Relaxed structures from a DFT study of the aqueous cleavage of the Ge-Ge bond of Ge(GeH3)(OH)2-GeH3 (a cluster model of germanium) by water (helped by F⁻); 3 further explicit waters

They can include metastable forms and fragments. Learned potentials proposed many of the starting structures.

The reactants' complex (1 F, 3 Ge, 16 H and 6 O atoms, charge -1, singlet), relaxed in B3LYP-D4 in a continuum of water:
26
pbc="F F F"
O -1.397 -0.45 -1.034
Ge -0.281 1.004 -1.022
O 0.039 1.358 0.732
Ge -1.602 2.875 -1.858
Ge 1.806 0.384 -2.148
O 3.495 -0.532 1.387
F 0.933 -0.843 1.911
O -1.329 -1.089 3.204
O -3.142 -0.428 1.154
O 0.208 -2.457 -0.021
H -0.881 -1.249 -0.759
H 0.414 0.56 1.187
H -2.92 2.977 -1.066
H -1.916 2.656 -3.349
H -0.804 4.181 -1.696
H 2.831 1.526 -2
H 2.398 -0.903 -1.54
H 1.537 0.148 -3.648
H 3.542 -0.539 0.419
H 2.532 -0.654 1.587
H -1.413 -2.018 3.467
H -0.446 -1.029 2.75
H -2.531 -0.67 1.885
H -2.564 -0.409 0.358
H 0.526 -1.875 0.722
H 0.965 -2.521 -0.622

The products' complex (1 F, 3 Ge, 16 H and 6 O atoms, charge -1, singlet), relaxed in B3LYP-D4 in a continuum of water:
26
pbc="F F F"
O -1.981 0.375 -0.429
Ge -0.616 1.539 -0.623
O -0.849 2.856 0.592
Ge -0.58 2.448 -2.873
Ge 0.443 -2.457 -1.968
O -0.185 1.891 3.098
F 0.826 -0.349 2.212
O 2.34 -2.437 1.646
O -1.552 -1.307 1.715
O 0.916 0.691 -0.215
H -1.854 -0.231 0.345
H -0.624 2.551 1.508
H 0.63 3.386 -3.001
H -1.884 3.227 -3.105
H -0.466 1.285 -3.869
H 1.913 -2.254 -1.556
H -0.038 -1.244 -2.779
H -0.424 -2.625 -0.711
H 0.52 2.412 3.511
H 0.248 1.038 2.825
H 1.778 -1.65 1.862
H 2.267 -2.528 0.684
H -0.633 -0.998 1.94
H -1.429 -2.187 1.328
H 0.898 0.297 0.697
H 0.337 -3.728 -2.833

An intermediate (1 F, 3 Ge, 16 H and 6 O atoms, charge -1, singlet), relaxed in B3LYP-D4 in a continuum of water:
26
pbc="F F F"
O -1.051 1.724 -2.097
Ge -0.034 1.083 -0.771
O -1.175 0.995 0.639
Ge 1.946 2.443 -0.377
Ge 2.945 -1.396 0.711
O -3.246 -0.522 -0.109
F -3.61 0.655 -2.142
O -1.613 -2.513 -0.89
O 0.2 0.139 2.837
O 0.32 -0.633 -1.243
H -1.951 1.332 -2.141
H -0.706 0.678 1.455
H 2.987 2.101 -1.451
H 1.537 3.922 -0.462
H 2.469 2.102 1.025
H 2.619 -0.914 2.214
H 4.359 -0.648 0.676
H 3.553 -2.8 1.185
H -2.758 -1.348 -0.381
H -2.526 0.04 0.297
H -1.825 -2.895 -1.755
H -0.88 -1.866 -1.063
H -3.49 0.112 -1.236
H -0.25 -0.594 3.285
H 1.051 -0.245 2.538
H 1.13 -0.952 -0.746

An intermediate (1 F, 3 Ge, 16 H and 6 O atoms, charge -1, singlet), relaxed in B3LYP-D4 in a continuum of water:
26
pbc="F F F"
O -2.68 0.19 -0.635
Ge -1.105 0.99 -0.893
O -0.514 1.746 0.611
Ge -1.002 2.481 -2.809
Ge 3.11 0.333 -0.757
O 1.505 -1.614 2.02
F -0.209 -2.464 0.129
O -0.592 0.068 2.741
O -2.35 -1.635 1.384
O 0.033 -0.485 -1.182
H -2.656 -0.461 0.112
H -0.542 1.139 1.402
H -1.957 3.652 -2.545
H -1.428 1.67 -4.038
H 0.454 2.949 -2.916
H 3.539 1.853 -0.544
H 3.587 -0.152 0.695
H 4.445 -0.114 -1.502
H 2.186 -1.111 1.537
H 0.935 -1.999 1.312
H -1.321 -0.517 2.442
H 0.215 -0.478 2.583
H -1.594 -2.106 0.946
H -2.999 -2.313 1.626
H -0.099 -1.396 -0.584
H 1.04 -0.228 -1.134

An intermediate (1 F, 3 Ge, 16 H and 6 O atoms, charge -1, singlet), relaxed in B3LYP-D4 in a continuum of water:
26
pbc="F F F"
O 0.535 -2.075 0.94
Ge -0.631 -0.869 -0.166
O 0.902 -0.692 -1.215
Ge -1.051 0.647 1.713
Ge -2.195 -2.623 -0.852
O 2.536 -0.745 2.202
F 2.992 1.778 1.041
O -0.516 2.896 -1.125
O 1.911 1.744 -1.071
O -1.474 0.461 -1.408
H 0 -2.51 1.62
H 1.566 -1.313 -0.876
H -1.178 -0.161 3.025
H 0.097 1.66 1.902
H -2.357 1.452 1.529
H -2.09 -2.863 -2.377
H -3.652 -2.197 -0.555
H -1.947 -3.974 -0.143
H 1.566 0.805 -1.17
H 1.79 -1.201 1.726
H -0.709 3.403 -1.927
H -0.935 1.988 -1.272
H 1.081 2.296 -1.082
H 2.494 1.788 0.1
H -1.369 0.181 -2.33
H 2.634 0.126 1.772
